Relaxed crystal structures

U2Fe2Sn (P4/mbm), relaxed in r2SCAN:
{"group": "P4/mbm", "cell": {"a": 7.515, "c": 3.375}, "sites": [["U", "4g", 0.1682, 0.6682, 0], ["Fe", "4h", 0.3689, 0.8689, 0.5], ["Sn", "2b", 0, 0, 0.5]]}
